Relaxed crystal structures

SrNb3Sn5 (P6/mmm), relaxed in r2SCAN:
{"group": "P6/mmm", "cell": {"a": 5.919, "c": 7.388}, "sites": [["Sr", "1a", 0, 0, 0], ["Nb", "3g", 0.5, 0, 0.5], ["Sn", "1b", 0, 0, 0.5], ["Sn", "4h", "1/3", "2/3", 0.1902]]}

SrTi3Sn5 (P6/mmm), relaxed in r2SCAN:
{"group": "P6/mmm", "cell": {"a": 5.825, "c": 7.379}, "sites": [["Sr", "1a", 0, 0, 0], ["Ti", "3g", 0.5, 0, 0.5], ["Sn", "1b", 0, 0, 0.5], ["Sn", "4h", "1/3", "2/3", 0.1921]]}

SrHf3Sn5 (P6/mmm), relaxed in r2SCAN:
{"group": "P6/mmm", "cell": {"a": 6.078, "c": 7.541}, "sites": [["Sr", "1a", 0, 0, 0], ["Hf", "3g", 0.5, 0, 0.5], ["Sn", "1b", 0, 0, 0.5], ["Sn", "4h", "1/3", "2/3", 0.1845]]}

SrMg2Sn2 (I4/mmm), relaxed in r2SCAN:
{"group": "I4/mmm", "cell": {"a": 4.766, "c": 12.398}, "sites": [["Sr", "2a", 0, 0, 0], ["Mg", "4d", 0, 0.5, 0.25], ["Sn", "4e", 0, 0, 0.3837]]}

SrMg4Sn3 (P4/mmm), relaxed in r2SCAN:
{"group": "P4/mmm", "cell": {"a": 4.8, "c": 9.458}, "sites": [["Sr", "1a", 0, 0, 0], ["Mg", "4i", 0, 0.5, 0.3208], ["Sn", "1b", 0, 0, 0.5], ["Sn", "2h", 0.5, 0.5, 0.1512]]}

SrMg4Sn4 (P4/mmm), relaxed in r2SCAN:
{"group": "P4/mmm", "cell": {"a": 4.73, "c": 10.511}, "sites": [["Sr", "1a", 0, 0, 0], ["Mg", "4i", 0, 0.5, 0.3022], ["Sn", "1b", 0, 0, 0.5], ["Sn", "1d", 0.5, 0.5, 0.5], ["Sn", "2h", 0.5, 0.5, 0.1397]]}

SrMg5Sn3 (P4/mmm), relaxed in r2SCAN:
{"group": "P4/mmm", "cell": {"a": 4.717, "c": 10.436}, "sites": [["Sr", "1a", 0, 0, 0], ["Mg", "4i", 0, 0.5, 0.3054], ["Sn", "1b", 0, 0, 0.5], ["Mg", "1d", 0.5, 0.5, 0.5], ["Sn", "2h", 0.5, 0.5, 0.1491]]}

SrMg5Sn3 (Cmcm), relaxed in r2SCAN:
{"group": "Cmcm", "cell": {"a": 4.664, "b": 15.497, "c": 13.53}, "sites": [["Sr", "4c", 0, 0.8631, 0.25], ["Mg", "8f", 0, 0.5516, 0.1391], ["Mg", "8f", 0, 0.1917, 0.0616], ["Mg", "4a", 0, 0, 0], ["Sn", "8f", 0, 0.3755, 0.059], ["Sn", "4c", 0, 0.0979, 0.25]]}

SrMg5Sn3 (Amm2), relaxed in r2SCAN:
{"group": "Amm2", "cell": {"a": 4.592, "b": 13.251, "c": 7.542}, "sites": [["Sr", "2b", 0.5, 0, 0.565], ["Mg", "4e", 0.5, 0.2912, 0.6924], ["Mg", "2a", 0, 0, 0.2464], ["Mg", "4d", 0, 0.1247, 0.8731], ["Sn", "4d", 0, 0.3233, 0.999], ["Sn", "2b", 0.5, 0, 0.0142]]}
